Relaxed structures from a DFT study of Pt on Si's site next to Sn on Si's site in Si (Fd-3m)

They can include metastable forms and reference structures, such as a clean host or a free molecule. Learned potentials proposed many of the starting structures, and made any amorphous part.

A periodic cell (PtSi214Sn, charge -1, net moment 1 μB), relaxed in HSE06:
216
Lattice="16.3327 0 0 0 0 16.3327 0 -16.3327 0" pbc="T T T"
Si 0.681 -15.654 0.676
Si 6.131 -15.651 0.673
Si 11.57 -15.654 0.673
Si 3.405 -12.93 0.674
Si 8.846 -12.932 0.673
Si 14.29 -12.935 0.672
Si 0.678 -10.213 0.676
Si 6.124 -10.209 0.68
Si 11.566 -10.213 0.676
Si 3.401 -7.485 0.688
Si 8.845 -7.487 0.683
Si 14.284 -7.506 0.697
Si 0.681 -4.767 0.687
Si 6.123 -4.763 0.69
Si 11.561 -4.766 0.686
Si 3.41 -2.042 0.687
Si 8.843 -2.041 0.683
Si 14.29 -2.043 0.679
Si 4.772 -14.288 2.032
Si 10.206 -14.293 2.032
Si 15.653 -14.29 2.035
Si 2.047 -11.561 2.03
Si 7.488 -11.569 2.038
Si 12.93 -11.571 2.033
Si 15.653 -8.851 2.038
Si 4.764 -8.845 2.044
Si 10.209 -8.848 2.041
Si 7.484 -6.125 2.047
Si 12.926 -6.128 2.044
Si 10.194 -3.405 2.04
Si 15.65 -3.403 2.042
Si 2.045 -0.678 2.04
Si 7.481 -0.679 2.038
Si 12.927 -0.681 2.038
Si 2.042 -6.121 2.052
Si 4.765 -3.4 2.055
Si 3.411 -15.645 3.393
Si 8.838 -15.649 3.392
Si 14.289 -15.649 3.398
Si 0.68 -12.91 3.38
Si 6.124 -12.926 3.401
Si 11.565 -12.93 3.391
Si 3.401 -10.201 3.404
Si 8.845 -10.206 3.402
Si 14.284 -10.192 3.383
Si 0.676 -7.488 3.401
Si 6.12 -7.481 3.408
Si 11.562 -7.482 3.407
Si 3.397 -4.755 3.418
Si 8.838 -4.76 3.411
Si 14.285 -4.762 3.401
Si 0.678 -2.035 3.4
Si 6.129 -2.036 3.41
Si 11.549 -2.038 3.387
Si 2.053 -14.26 4.727
Si 15.654 -11.531 4.726
Si 12.904 -3.399 4.74
Si 7.486 -14.288 4.76
Si 12.925 -14.284 4.753
Si 4.765 -11.561 4.762
Si 10.208 -11.569 4.759
Si 2.042 -8.837 4.769
Si 7.484 -8.842 4.764
Si 12.926 -8.845 4.761
Si 4.761 -6.116 4.773
Si 10.202 -6.119 4.77
Si 15.645 -6.13 4.759
Si 2.029 -3.389 4.777
Si 7.485 -3.396 4.779
Si 4.765 -0.673 4.765
Si 10.194 -0.674 4.751
Si 15.653 -0.675 4.76
Si 11.556 -15.651 6.104
Si 0.679 -15.591 6.075
Si 6.13 -15.647 6.128
Si 3.406 -12.921 6.122
Si 8.847 -12.927 6.123
Si 14.283 -12.87 6.062
Si 0.681 -10.202 6.122
Si 6.123 -10.199 6.126
Si 11.561 -10.203 6.123
Si 3.397 -7.471 6.134
Si 8.838 -7.478 6.129
Si 14.285 -7.488 6.127
Si 0.663 -4.765 6.124
Si 6.111 -4.75 6.139
Si 11.566 -4.76 6.129
Si 3.392 -2.019 6.132
Si 8.857 -2.038 6.135
Si 14.243 -2.027 6.09
Si 15.654 -14.193 7.393
Si 15.518 -3.468 7.421
Si 2.082 -0.55 7.434
Si 4.786 -14.266 7.486
Si 10.211 -14.289 7.479
Si 2.046 -11.56 7.487
Si 7.49 -11.56 7.483
Si 12.926 -11.562 7.477
Si 4.765 -8.834 7.489
Si 10.194 -8.849 7.484
Si 15.65 -8.847 7.486
Si 2.029 -6.112 7.5
Si 7.485 -6.11 7.493
Si 12.904 -6.149 7.49
Si 4.745 -3.386 7.503
Si 10.235 -3.383 7.506
Si 7.491 -0.677 7.49
Si 12.941 -0.635 7.473
Si 14.359 -15.562 8.717
Si 8.86 -15.653 8.849
Si 0.685 -12.925 8.837
Si 6.142 -12.916 8.849
Si 11.572 -12.93 8.843
Si 3.41 -10.202 8.847
Si 8.843 -10.206 8.848
Si 14.29 -10.21 8.846
Si 3.427 -15.602 8.854
Si 0.678 -7.489 8.854
Si 6.129 -7.479 8.853
Si 11.549 -7.502 8.851
Si 3.392 -4.757 8.87
Si 8.857 -4.754 8.851
Si 14.243 -4.799 8.862
Si 6.125 -2.035 8.854
Si 11.622 -2.026 8.863
Sn 0.554 -1.943 8.946
Si 2.022 -14.296 10.223
Si 7.493 -14.294 10.207
Si 12.964 -14.301 10.166
Si 4.768 -11.567 10.209
Si 10.208 -11.57 10.2
Si 15.654 -11.573 10.203
Si 7.481 -8.85 10.21
Si 12.927 -8.852 10.208
Si 2.045 -8.849 10.211
Si 4.765 -6.124 10.216
Si 10.194 -6.138 10.215
Si 15.653 -6.129 10.214
Si 7.491 -3.399 10.212
Si 4.756 -0.679 10.21
Si 10.23 -0.682 10.207
Si 2.082 -3.455 10.339
Si 12.941 -3.416 10.254
Pt 15.315 -0.514 10.374
Si 0.648 -15.702 11.52
Si 6.125 -15.654 11.568
Si 11.622 -15.67 11.552
Si 3.401 -12.931 11.56
Si 8.863 -12.942 11.567
Si 14.297 -12.945 11.557
Si 0.681 -10.213 11.568
Si 6.131 -10.216 11.57
Si 11.57 -10.216 11.568
Si 3.411 -7.497 11.577
Si 8.838 -7.497 11.573
Si 14.289 -7.491 11.573
Si 0.679 -4.814 11.63
Si 6.13 -4.761 11.575
Si 11.557 -4.784 11.57
Si 3.427 -2.035 11.62
Si 8.86 -2.04 11.568
Si 14.359 -2.172 11.66
Si 4.757 -14.296 12.926
Si 10.24 -14.311 12.911
Si 15.663 -14.313 12.909
Si 2.044 -11.575 12.928
Si 7.494 -11.582 12.925
Si 12.938 -11.581 12.919
Si 4.772 -8.857 12.934
Si 10.206 -8.857 12.929
Si 15.653 -8.854 12.932
Si 7.486 -6.129 12.934
Si 12.925 -6.136 12.938
Si 10.211 -3.41 12.933
Si 2.023 -0.666 12.926
Si 7.493 -0.682 12.928
Si 12.964 -0.723 12.921
Si 2.053 -6.162 12.962
Si 15.654 -3.496 13.029
Si 4.786 -3.403 12.956
Si 3.402 -15.662 14.291
Si 8.863 -15.655 14.28
Si 14.297 -15.664 14.277
Si 0.678 -12.94 14.281
Si 6.126 -12.938 14.284
Si 11.577 -12.938 14.284
Si 3.405 -10.215 14.291
Si 8.846 -10.216 14.29
Si 14.29 -10.218 14.287
Si 0.68 -7.509 14.312
Si 6.124 -7.488 14.296
Si 11.565 -7.498 14.292
Si 3.406 -4.767 14.301
Si 8.847 -4.766 14.295
Si 0.686 -2.052 14.297
Si 6.142 -2.04 14.306
Si 11.572 -2.046 14.292
Si 14.283 -4.827 14.352
Si 2.044 -14.293 15.647
Si 7.494 -14.296 15.64
Si 12.938 -14.303 15.641
Si 4.77 -11.574 15.648
Si 10.211 -11.577 15.645
Si 15.655 -11.576 15.646
Si 15.654 -0.686 15.649
Si 2.047 -8.859 15.661
Si 7.488 -8.851 15.653
Si 12.93 -8.856 15.65
Si 15.654 -6.163 15.691
Si 4.765 -6.127 15.661
Si 10.208 -6.13 15.652
Si 2.046 -3.402 15.662
Si 7.49 -3.406 15.662
Si 12.926 -3.412 15.66
Si 4.768 -0.68 15.654
Si 10.208 -0.689 15.652

A periodic cell (PtSi214Sn), relaxed in HSE06:
216
Lattice="16.3327 0 0 0 0 16.3327 0 -16.3327 0" pbc="T T T"
Si 6.122 -15.652 0.681
Si 0.748 -15.518 0.747
Si 14.247 -12.972 0.665
Si 3.421 -12.907 0.673
Si 8.831 -12.924 0.691
Si 0.659 -10.241 0.659
Si 6.121 -10.194 0.68
Si 11.562 -10.208 0.684
Si 3.385 -7.491 0.671
Si 8.836 -7.49 0.684
Si 14.287 -7.492 0.675
Si 0.665 -4.75 0.665
Si 6.111 -4.771 0.679
Si 11.541 -4.79 0.684
Si 8.826 -2.056 0.689
Si 3.396 -2.034 0.668
Si 11.436 -15.674 0.808
Si 14.155 -2.097 0.753
Si 4.762 -14.287 2.037
Si 2.035 -11.57 2.035
Si 7.474 -11.559 2.044
Si 12.919 -11.578 2.039
Si 15.646 -8.863 2.027
Si 4.753 -8.84 2.038
Si 10.203 -8.845 2.045
Si 2.028 -6.118 2.027
Si 7.477 -6.126 2.043
Si 12.925 -6.132 2.04
Si 4.752 -3.402 2.036
Si 10.196 -3.41 2.048
Si 15.636 -3.402 2.045
Si 2.043 -0.675 2.042
Si 7.474 -0.682 2.048
Si 10.129 -14.275 2.119
Si 15.631 -14.253 2.074
Si 12.868 -0.685 2.104
Si 8.801 -15.658 3.448
Si 14.283 -15.656 3.412
Si 3.406 -15.647 3.405
Si 0.674 -12.907 3.42
Si 6.118 -12.927 3.404
Si 11.558 -12.926 3.416
Si 3.395 -10.205 3.395
Si 8.843 -10.207 3.406
Si 14.282 -10.21 3.4
Si 0.672 -7.491 3.385
Si 6.118 -7.486 3.402
Si 11.564 -7.485 3.407
Si 3.394 -4.766 3.394
Si 8.838 -4.768 3.409
Si 14.283 -4.771 3.406
Si 11.533 -2.059 3.446
Si 0.669 -2.034 3.395
Si 6.115 -2.046 3.402
Si 2.037 -14.287 4.761
Si 7.465 -14.283 4.784
Si 12.925 -14.289 4.77
Si 4.758 -11.562 4.758
Si 10.205 -11.56 4.775
Si 15.646 -11.552 4.773
Si 2.038 -8.84 4.753
Si 7.483 -8.845 4.765
Si 12.926 -8.844 4.766
Si 4.76 -6.122 4.759
Si 10.205 -6.124 4.77
Si 15.648 -6.134 4.756
Si 2.036 -3.402 4.751
Si 7.482 -3.401 4.767
Si 12.923 -3.415 4.777
Si 4.767 -0.679 4.766
Si 10.186 -0.681 4.79
Si 15.647 -0.681 4.768
Si 0.682 -15.652 6.122
Si 6.132 -15.655 6.131
Si 11.567 -15.653 6.131
Si 3.404 -12.927 6.117
Si 8.846 -12.928 6.131
Si 14.29 -12.926 6.126
Si 0.681 -10.195 6.12
Si 6.124 -10.209 6.124
Si 11.568 -10.201 6.132
Si 3.403 -7.486 6.118
Si 8.846 -7.487 6.129
Si 14.288 -7.482 6.128
Si 0.679 -4.771 6.111
Si 6.124 -4.765 6.123
Si 11.567 -4.772 6.141
Si 3.402 -2.046 6.115
Si 8.841 -2.048 6.142
Si 14.289 -2.047 6.127
Si 4.785 -14.283 7.464
Si 10.211 -14.288 7.491
Si 15.656 -14.288 7.481
Si 2.045 -11.559 7.473
Si 7.49 -11.563 7.489
Si 12.931 -11.565 7.487
Si 4.766 -8.845 7.482
Si 10.211 -8.84 7.495
Si 15.653 -8.843 7.48
Si 2.044 -6.125 7.477
Si 7.488 -6.122 7.488
Si 12.932 -6.124 7.503
Si 4.768 -3.401 7.481
Si 10.212 -3.402 7.5
Si 15.655 -3.414 7.476
Si 2.049 -0.682 7.474
Si 7.499 -0.678 7.498
Si 12.934 -0.68 7.487
Si 3.448 -15.658 8.8
Si 14.299 -15.652 8.842
Si 0.692 -12.924 8.83
Si 6.132 -12.928 8.845
Si 11.573 -12.928 8.847
Si 3.407 -10.207 8.842
Si 14.296 -10.204 8.841
Si 0.684 -7.49 8.835
Si 6.13 -7.486 8.845
Si 3.409 -4.768 8.838
Si 0.689 -2.055 8.827
Si 6.143 -2.048 8.841
Si 8.864 -15.648 8.863
Si 8.854 -10.206 8.853
Si 11.575 -7.489 8.863
Si 8.855 -4.768 8.854
Si 14.295 -4.752 8.86
Si 11.578 -2.036 8.858
Si 2.12 -14.275 10.129
Si 7.491 -14.288 10.21
Si 12.944 -14.283 10.201
Si 4.776 -11.56 10.204
Si 10.213 -11.573 10.213
Si 15.662 -11.562 10.194
Si 12.933 -8.862 10.22
Si 2.046 -8.845 10.202
Si 7.496 -8.84 10.21
Si 4.771 -6.124 10.204
Si 10.221 -6.117 10.22
Si 15.652 -6.142 10.194
Si 2.048 -3.41 10.196
Si 7.5 -3.402 10.212
Si 12.945 -3.373 10.233
Si 4.79 -0.681 10.185
Si 10.233 -0.674 10.233
Si 15.676 -0.684 10.182
Si 0.81 -15.673 11.436
Si 0.685 -4.789 11.54
Si 3.447 -2.059 11.533
Si 6.132 -15.653 11.566
Si 11.597 -15.619 11.597
Si 14.328 -12.95 11.555
Si 3.418 -12.926 11.557
Si 8.847 -12.928 11.572
Si 0.685 -10.207 11.562
Si 6.133 -10.201 11.567
Si 11.587 -10.24 11.586
Si 3.407 -7.485 11.563
Si 8.864 -7.489 11.574
Si 14.292 -7.492 11.571
Si 6.141 -4.772 11.566
Si 11.582 -4.746 11.581
Si 8.859 -2.036 11.577
Si 14.313 -1.988 11.6
Si 15.781 -14.388 12.762
Si 4.771 -14.289 12.924
Si 10.2 -14.282 12.943
Si 2.042 -11.576 12.918
Si 7.488 -11.564 12.93
Si 12.947 -11.621 12.946
Si 10.22 -8.862 12.932
Si 15.65 -8.859 12.929
Si 4.767 -8.843 12.925
Si 2.04 -6.131 12.924
Si 7.504 -6.124 12.931
Si 12.934 -6.124 12.933
Si 4.778 -3.415 12.923
Si 10.232 -3.374 12.944
Si 15.655 -3.433 12.885
Si 2.105 -0.685 12.867
Si 7.487 -0.68 12.933
Si 13.002 -0.583 13.006
Pt 14.171 -15.275 14.169
Si 0.669 -12.969 14.247
Si 0.755 -2.097 14.154
Si 3.413 -15.656 14.283
Si 8.842 -15.652 14.298
Si 6.127 -12.926 14.289
Si 11.554 -12.95 14.327
Si 3.402 -10.209 14.281
Si 8.842 -10.203 14.295
Si 14.289 -10.228 14.288
Si 0.676 -7.492 14.286
Si 6.129 -7.481 14.288
Si 11.572 -7.492 14.291
Si 3.407 -4.771 14.282
Si 8.86 -4.753 14.294
Si 14.292 -4.757 14.292
Si 6.127 -2.048 14.288
Si 11.597 -1.99 14.313
Si 2.075 -14.253 15.63
Si 4.774 -11.552 15.646
Si 15.63 -11.624 15.629
Si 2.027 -8.863 15.645
Si 12.93 -8.859 15.649
Si 4.757 -6.134 15.648
Si 15.647 -6.128 15.646
Si 2.046 -3.402 15.636
Si 4.769 -0.681 15.647
Sn 15.573 -0.607 15.571
Si 7.481 -14.288 15.655
Si 10.194 -11.562 15.662
Si 7.481 -8.843 15.652
Si 10.195 -6.143 15.651
Si 7.476 -3.414 15.654
Si 12.885 -3.434 15.655
Si 10.181 -0.685 15.676
Si 12.76 -14.391 15.775

A periodic cell (PtSi214Sn, charge +1, net moment 1 μB), relaxed in HSE06:
216
Lattice="16.3327 0 0 0 0 16.3327 0 -16.3327 0" pbc="T T T"
Si 11.575 -15.679 0.659
Si 6.126 -15.65 0.685
Si 3.44 -12.896 0.694
Si 8.85 -12.934 0.677
Si 14.317 -12.94 0.656
Si 0.688 -10.193 0.691
Si 6.137 -10.201 0.685
Si 11.573 -10.212 0.677
Si 3.403 -7.48 0.683
Si 8.839 -7.499 0.685
Si 14.289 -7.488 0.685
Si 0.672 -4.762 0.674
Si 6.119 -4.764 0.684
Si 11.534 -4.802 0.694
Si 3.401 -2.033 0.674
Si 8.831 -2.05 0.691
Si 0.77 -15.512 0.76
Si 14.15 -2.131 0.761
Si 4.774 -14.286 2.049
Si 10.217 -14.292 2.029
Si 2.046 -11.559 2.047
Si 7.493 -11.569 2.043
Si 12.931 -11.58 2.027
Si 10.208 -8.854 2.043
Si 4.766 -8.843 2.042
Si 15.653 -8.841 2.048
Si 2.038 -6.118 2.042
Si 7.482 -6.127 2.042
Si 12.925 -6.135 2.049
Si 4.757 -3.4 2.042
Si 10.198 -3.408 2.047
Si 7.479 -0.682 2.049
Si 15.652 -14.25 2.083
Si 15.647 -3.416 2.053
Si 2.055 -0.675 2.053
Si 12.888 -0.681 2.083
Si 8.852 -15.657 3.398
Si 14.292 -15.653 3.407
Si 3.413 -15.644 3.414
Si 0.687 -12.9 3.431
Si 6.134 -12.927 3.408
Si 11.576 -12.937 3.395
Si 3.407 -10.201 3.406
Si 8.851 -10.212 3.406
Si 14.295 -10.215 3.397
Si 0.68 -7.479 3.407
Si 6.124 -7.485 3.405
Si 11.566 -7.495 3.408
Si 3.397 -4.759 3.404
Si 8.839 -4.769 3.407
Si 14.282 -4.774 3.415
Si 0.67 -2.031 3.398
Si 6.117 -2.041 3.407
Si 11.538 -2.048 3.431
Si 2.042 -14.287 4.77
Si 7.495 -14.29 4.763
Si 12.931 -14.292 4.766
Si 4.767 -11.566 4.764
Si 10.214 -11.575 4.761
Si 15.651 -11.554 4.781
Si 12.929 -8.857 4.763
Si 2.043 -8.841 4.765
Si 7.486 -8.847 4.763
Si 4.761 -6.122 4.762
Si 10.205 -6.129 4.764
Si 15.65 -6.126 4.773
Si 2.034 -3.396 4.76
Si 7.48 -3.405 4.765
Si 12.925 -3.403 4.77
Si 4.765 -0.679 4.773
Si 10.193 -0.679 4.781
Si 15.649 -0.678 4.77
Si 11.568 -15.652 6.129
Si 0.679 -15.649 6.128
Si 6.129 -15.65 6.126
Si 3.406 -12.926 6.125
Si 8.855 -12.932 6.126
Si 14.291 -12.929 6.129
Si 0.683 -10.198 6.13
Si 6.127 -10.207 6.125
Si 11.571 -10.216 6.126
Si 3.403 -7.482 6.125
Si 8.845 -7.488 6.125
Si 14.288 -7.49 6.126
Si 0.676 -4.756 6.127
Si 6.121 -4.765 6.125
Si 11.565 -4.767 6.126
Si 3.394 -2.037 6.127
Si 8.837 -2.045 6.131
Si 14.287 -2.041 6.129
Si 4.765 -14.286 7.485
Si 10.213 -14.291 7.492
Si 15.651 -14.289 7.489
Si 2.045 -11.564 7.485
Si 7.49 -11.569 7.482
Si 12.93 -11.574 7.492
Si 10.208 -8.851 7.482
Si 4.765 -8.845 7.484
Si 15.652 -8.846 7.485
Si 2.04 -6.12 7.481
Si 7.483 -6.126 7.484
Si 12.925 -6.126 7.486
Si 4.759 -3.402 7.481
Si 10.203 -3.406 7.485
Si 15.648 -3.397 7.492
Si 2.036 -0.677 7.492
Si 7.485 -0.681 7.486
Si 12.928 -0.679 7.489
Si 8.844 -15.651 8.845
Si 3.402 -15.65 8.847
Si 0.682 -12.926 8.844
Si 6.129 -12.928 8.843
Si 3.406 -10.206 8.846
Si 8.849 -10.21 8.845
Si 14.29 -10.205 8.845
Si 0.682 -7.487 8.836
Si 6.124 -7.485 8.846
Si 11.567 -7.49 8.843
Si 3.4 -4.761 8.843
Si 8.844 -4.767 8.846
Si 14.289 -4.762 8.848
Si 6.126 -2.043 8.836
Si 11.565 -2.043 8.845
Si 14.289 -15.65 8.85
Si 11.574 -12.935 8.858
Si 0.673 -2.034 8.858
Si 2.044 -14.278 10.209
Si 7.486 -14.29 10.205
Si 12.936 -14.298 10.222
Si 4.771 -11.566 10.202
Si 10.209 -11.57 10.208
Si 15.664 -11.557 10.201
Si 2.045 -8.84 10.201
Si 7.487 -8.848 10.204
Si 12.929 -8.847 10.205
Si 4.761 -6.122 10.203
Si 10.205 -6.132 10.203
Si 15.648 -6.138 10.191
Si 2.04 -3.401 10.204
Si 7.479 -3.406 10.201
Si 12.917 -3.403 10.211
Si 4.777 -0.676 10.191
Si 10.196 -0.692 10.202
Si 15.641 -0.669 10.223
Si 0.682 -4.789 11.542
Si 3.428 -2.043 11.541
Si 6.126 -15.651 11.565
Si 11.552 -15.652 11.57
Si 0.68 -15.649 11.58
Si 3.413 -12.924 11.568
Si 8.843 -12.928 11.564
Si 14.291 -12.912 11.569
Si 0.686 -10.196 11.566
Si 6.128 -10.206 11.567
Si 11.567 -10.204 11.564
Si 3.405 -7.483 11.566
Si 8.845 -7.489 11.567
Si 14.29 -7.488 11.565
Si 6.122 -4.766 11.566
Si 11.563 -4.773 11.568
Si 8.835 -2.047 11.566
Si 14.288 -2.039 11.583
Si 4.77 -14.287 12.928
Si 10.192 -14.295 12.925
Si 15.743 -14.173 12.944
Si 7.487 -11.569 12.927
Si 12.934 -11.554 12.925
Si 2.084 -11.525 12.917
Si 4.775 -8.836 12.924
Si 10.208 -8.849 12.928
Si 15.654 -8.842 12.927
Si 2.041 -6.126 12.927
Si 7.475 -6.135 12.924
Si 12.926 -6.131 12.928
Si 4.765 -3.402 12.927
Si 10.164 -3.444 12.917
Si 15.641 -3.446 12.893
Si 12.813 -0.768 12.95
Si 2.085 -0.669 12.893
Si 7.48 -0.683 12.927
Pt 14.169 -15.526 14.032
Si 0.764 -2.125 14.153
Si 8.837 -15.655 14.29
Si 3.416 -15.648 14.294
Si 0.752 -12.855 14.316
Si 6.129 -12.926 14.291
Si 11.576 -12.938 14.26
Si 3.427 -10.182 14.297
Si 8.856 -10.217 14.286
Si 14.294 -10.199 14.29
Si 0.682 -7.485 14.29
Si 6.131 -7.492 14.292
Si 11.565 -7.49 14.291
Si 3.411 -4.773 14.285
Si 8.822 -4.788 14.297
Si 14.287 -4.777 14.294
Si 11.494 -2.112 14.317
Si 6.124 -2.044 14.29
Si 12.945 -14.312 15.619
Sn 15.616 -0.646 15.625
Si 7.484 -14.291 15.653
Si 2.1 -14.241 15.653
Si 10.217 -11.579 15.655
Si 4.786 -11.549 15.652
Si 15.664 -11.544 15.654
Si 7.494 -8.855 15.651
Si 2.046 -8.839 15.653
Si 12.93 -8.845 15.653
Si 4.769 -6.131 15.652
Si 10.188 -6.147 15.652
Si 15.65 -6.132 15.653
Si 12.879 -3.461 15.654
Si 2.053 -3.414 15.653
Si 7.477 -3.408 15.653
Si 4.771 -0.678 15.653
Si 10.182 -0.692 15.655

A periodic cell (PtSi214Sn, charge +2), relaxed in HSE06:
216
Lattice="16.3327 0 0 0 0 16.3327 0 -16.3327 0" pbc="T T T"
Si 11.673 -4.868 0.536
Pt 8.72 -1.915 0.553
Si 0.684 -15.648 0.679
Si 6.111 -15.638 0.65
Si 11.576 -15.642 0.711
Si 3.404 -12.931 0.673
Si 8.846 -12.918 0.679
Si 14.292 -12.93 0.686
Si 0.687 -10.214 0.679
Si 6.121 -10.211 0.679
Si 11.573 -10.21 0.679
Si 3.403 -7.486 0.686
Si 8.849 -7.502 0.682
Si 14.308 -7.502 0.672
Si 0.683 -4.767 0.679
Si 6.115 -4.77 0.711
Si 3.391 -2.04 0.679
Si 14.308 -2.043 0.682
Si 10.209 -14.269 2.042
Si 15.67 -14.275 2.04
Si 2.046 -11.573 2.042
Si 7.484 -11.564 2.042
Si 12.933 -11.566 2.041
Si 4.748 -8.864 2.04
Si 10.21 -8.857 2.043
Si 15.662 -8.856 2.043
Si 7.449 -6.178 2.039
Si 2.039 -6.127 2.041
Si 12.954 -6.148 2.048
Si 4.742 -3.403 2.042
Si 15.663 -3.404 2.043
Si 2.037 -0.679 2.042
Si 12.983 -0.643 2.039
Si 4.757 -14.284 2.053
Sn 10.223 -3.417 2.056
Si 7.443 -0.637 2.071
Si 3.399 -15.653 3.401
Si 8.878 -15.642 3.409
Si 14.323 -15.621 3.412
Si 0.688 -12.922 3.405
Si 6.126 -12.926 3.401
Si 11.576 -12.92 3.409
Si 3.395 -10.215 3.405
Si 8.846 -10.21 3.406
Si 14.293 -10.207 3.403
Si 0.68 -7.488 3.403
Si 6.094 -7.518 3.412
Si 11.565 -7.491 3.398
Si 3.393 -4.771 3.41
Si 14.296 -4.759 3.398
Si 6.115 -2.073 3.409
Si 0.683 -2.04 3.406
Si 8.703 -4.868 3.506
Si 11.673 -1.897 3.506
Si 2.042 -14.288 4.767
Si 7.474 -14.288 4.766
Si 12.934 -14.284 4.767
Si 4.761 -11.569 4.767
Si 10.208 -11.566 4.766
Si 15.654 -11.566 4.765
Si 7.484 -8.853 4.767
Si 2.039 -8.848 4.765
Si 12.931 -8.846 4.764
Si 4.757 -6.128 4.767
Si 10.215 -6.148 4.787
Si 15.652 -6.125 4.764
Si 2.039 -3.403 4.766
Si 7.449 -3.4 4.816
Si 12.954 -3.409 4.787
Si 4.761 -0.668 4.766
Si 15.659 -0.678 4.767
Si 10.206 -0.643 4.816
Si 6.127 -15.654 6.128
Si 0.684 -15.65 6.128
Si 3.403 -12.931 6.127
Si 8.853 -12.93 6.125
Si 14.295 -12.925 6.128
Si 0.68 -10.208 6.127
Si 6.123 -10.211 6.128
Si 11.57 -10.207 6.126
Si 3.398 -7.49 6.128
Si 8.839 -7.502 6.141
Si 14.291 -7.486 6.124
Si 0.68 -4.765 6.126
Si 11.565 -4.759 6.129
Si 3.403 -2.047 6.125
Si 8.849 -2.043 6.141
Si 14.308 -2.033 6.141
Si 11.579 -15.621 6.156
Si 6.094 -4.773 6.156
Si 4.763 -14.29 7.488
Si 10.207 -14.275 7.503
Si 15.654 -14.289 7.487
Si 2.041 -11.568 7.486
Si 7.482 -11.571 7.486
Si 12.932 -11.566 7.487
Si 10.21 -8.856 7.495
Si 4.762 -8.848 7.487
Si 15.652 -8.847 7.485
Si 2.039 -6.127 7.487
Si 7.484 -6.128 7.492
Si 12.931 -6.125 7.485
Si 4.748 -3.401 7.503
Si 10.21 -3.404 7.496
Si 15.662 -3.404 7.495
Si 2.044 -0.677 7.486
Si 7.485 -0.679 7.493
Si 12.934 -0.678 7.492
Si 3.403 -15.651 8.847
Si 8.846 -15.648 8.849
Si 14.295 -15.65 8.85
Si 0.682 -12.929 8.847
Si 6.124 -12.93 8.847
Si 3.402 -10.208 8.847
Si 14.294 -10.207 8.846
Si 0.68 -7.488 8.846
Si 6.123 -7.489 8.85
Si 11.57 -7.488 8.846
Si 8.846 -4.767 8.849
Si 14.293 -4.765 8.846
Si 6.121 -2.041 8.849
Si 11.573 -2.04 8.849
Si 11.572 -12.922 8.854
Si 8.846 -10.214 8.853
Si 3.395 -4.767 8.854
Si 0.687 -2.04 8.853
Si 2.041 -14.29 10.207
Si 7.484 -14.29 10.207
Si 12.934 -14.288 10.208
Si 4.763 -11.568 10.207
Si 10.209 -11.573 10.212
Si 15.653 -11.568 10.207
Si 2.041 -8.848 10.207
Si 7.482 -8.847 10.21
Si 12.932 -8.848 10.205
Si 4.761 -6.128 10.208
Si 10.208 -6.127 10.205
Si 15.654 -6.127 10.205
Si 2.046 -3.403 10.212
Si 7.484 -3.403 10.203
Si 12.933 -3.403 10.205
Si 4.763 -0.679 10.207
Si 10.209 -0.679 10.203
Si 15.653 -0.677 10.21
Si 0.681 -15.651 11.568
Si 11.568 -15.653 11.564
Si 6.118 -15.645 11.562
Si 3.402 -12.929 11.567
Si 8.84 -12.931 11.57
Si 14.294 -12.93 11.569
Si 0.682 -10.208 11.568
Si 6.124 -10.208 11.568
Si 11.572 -10.215 11.56
Si 3.403 -7.488 11.569
Si 8.853 -7.486 11.569
Si 14.295 -7.489 11.564
Si 0.688 -4.767 11.56
Si 6.126 -4.762 11.565
Si 11.576 -4.771 11.559
Si 3.404 -2.035 11.57
Si 8.846 -2.04 11.557
Si 14.292 -2.047 11.568
Si 4.762 -14.289 12.928
Si 10.22 -14.284 12.923
Si 15.655 -14.29 12.928
Si 2.041 -11.568 12.928
Si 7.484 -11.568 12.928
Si 12.934 -11.569 12.927
Si 10.207 -8.864 12.914
Si 4.763 -8.849 12.928
Si 15.654 -8.848 12.928
Si 2.042 -6.128 12.927
Si 7.474 -6.127 12.926
Si 12.934 -6.128 12.923
Si 4.757 -3.414 12.923
Si 10.209 -3.403 12.908
Si 15.67 -3.401 12.914
Si 2.041 -0.679 12.928
Si 7.484 -0.678 12.909
Si 12.933 -0.668 12.926
Si 14.295 -15.654 14.293
Si 3.396 -15.645 14.284
Si 8.817 -15.638 14.277
Si 0.681 -12.93 14.29
Si 6.118 -12.923 14.284
Si 11.568 -12.926 14.291
Si 3.403 -10.208 14.29
Si 8.846 -10.21 14.287
Si 14.295 -10.211 14.288
Si 0.684 -7.489 14.288
Si 6.127 -7.489 14.293
Si 11.579 -7.518 14.259
Si 3.399 -4.762 14.291
Si 8.878 -4.77 14.281
Si 14.323 -4.773 14.259
Si 11.576 -2.073 14.281
Si 0.684 -2.041 14.287
Si 6.111 -2.011 14.277
Si 7.484 -14.271 15.65
Si 12.933 -14.287 15.639
Si 15.653 -11.571 15.648
Si 12.934 -8.853 15.649
Si 2.044 -8.847 15.648
Si 10.206 -6.178 15.614
Si 4.761 -6.127 15.639
Si 15.659 -6.128 15.649
Si 7.443 -3.432 15.609
Si 12.983 -3.4 15.614
Si 4.744 -0.678 15.65
Si 10.237 -0.637 15.609
Si 2.041 -14.29 15.65
Si 4.763 -11.568 15.65
Si 10.209 -11.564 15.65
Si 7.485 -8.854 15.651
Si 2.037 -3.403 15.65
Si 15.659 -0.679 15.651
